Relaxed surfaces of Sr2NiRh2 (Cmce)

Miller indices refer to the conventional cell with roughly a = 5.2 Å, b = 10.3 Å, c = 7.8 Å. A slab's termination, or an adsorbate's site, needn't be the most stable one. Unless it was free, the lattice is the bulk crystal's, which may come from another functional.

A (010) slab (4 Ni, 8 Rh and 8 Sr atoms, net moment 3.2 μB), relaxed in PBEsol:
20
Lattice="5.2416 0 0 0 7.7731 0 0 0 23.8392" pbc="T T F"
Sr 2.621 0.459 7.675
Sr 0 3.427 7.675
Rh 1.31 5.83 8.64
Rh 3.931 5.83 8.64
Ni 2.621 3.91 9.412
Ni 0 7.75 9.412
Rh 1.31 1.943 10.042
Rh 3.931 1.943 10.042
Sr 0 4.618 11.045
Sr 2.621 7.041 11.045
Sr 0 0.732 12.795
Sr 2.621 3.155 12.795
Rh 1.31 5.83 13.797
Rh 3.931 5.83 13.797
Ni 2.621 0.023 14.427
Ni 0 3.864 14.427
Rh 1.31 1.943 15.199
Rh 3.931 1.943 15.199
Sr 2.621 4.346 16.165
Sr 0 7.314 16.165

A (021) slab (12 Ni, 24 Rh and 24 Sr atoms, net moment 4.7 μB), relaxed in PBEsol:
60
Lattice="9.7003 0 0 -2.8324 10.0934 0 0 0 28.3275" pbc="T T F"
Ni 4.333 6.653 8.044
Sr 1.179 5.776 8.136
Sr 2.521 0.703 8.161
Sr 6.627 4.586 8.54
Sr 5.193 9.624 8.532
Rh 3.705 4.995 9.548
Rh 2.939 7.749 9.549
Rh 5.052 0.115 9.609
Rh 4.369 2.528 9.605
Ni 2.02 3.244 10.01
Ni 0.597 8.375 10.013
Rh 0.303 1.444 10.119
Rh -0.36 3.988 10.12
Rh -1.047 6.506 10.138
Rh -1.801 9.02 10.141
Sr 5.714 7.046 11.01
Sr 7.155 2.011 11.085
Sr 2.97 0.832 11.696
Sr 1.593 5.891 11.659
Ni 7.921 4.951 11.929
Ni 6.523 9.992 11.956
Sr 4.522 3.981 12.397
Sr 3.102 9.046 12.403
Sr 0.392 2.844 12.91
Sr -1.026 7.866 12.909
Rh 7.907 0.851 13.774
Rh 7.194 3.39 13.77
Rh 6.482 5.901 13.759
Rh 5.776 8.425 13.764
Ni 5.527 1.551 14.164
Ni 4.111 6.598 14.164
Rh 3.147 2.251 14.554
Rh 2.446 4.771 14.564
Rh 1.74 7.294 14.568
Rh 1.028 9.805 14.557
Sr 0.962 0.258 15.418
Sr -0.453 5.329 15.418
Sr 5.12 4.15 15.925
Sr 3.7 9.214 15.93
Ni 1.699 3.204 16.371
Ni 0.301 8.245 16.399
Sr 8.084 2.27 16.631
Sr 6.629 7.305 16.669
Sr 3.9 1.091 17.242
Sr 2.508 6.15 17.318
Rh 1.051 1.658 18.208
Rh 0.323 4.175 18.187
Rh -0.432 6.689 18.19
Rh -1.118 9.208 18.208
Ni 7.625 4.821 18.314
Ni 6.202 9.951 18.317
Rh 6.685 0.574 18.722
Rh 6.002 2.987 18.719
Rh 5.282 5.446 18.778
Rh 4.517 8.2 18.78
Sr 3.029 3.571 19.796
Sr 1.594 8.609 19.787
Sr 8.534 2.399 20.167
Sr 7.043 7.419 20.191
Ni 3.889 6.542 20.284
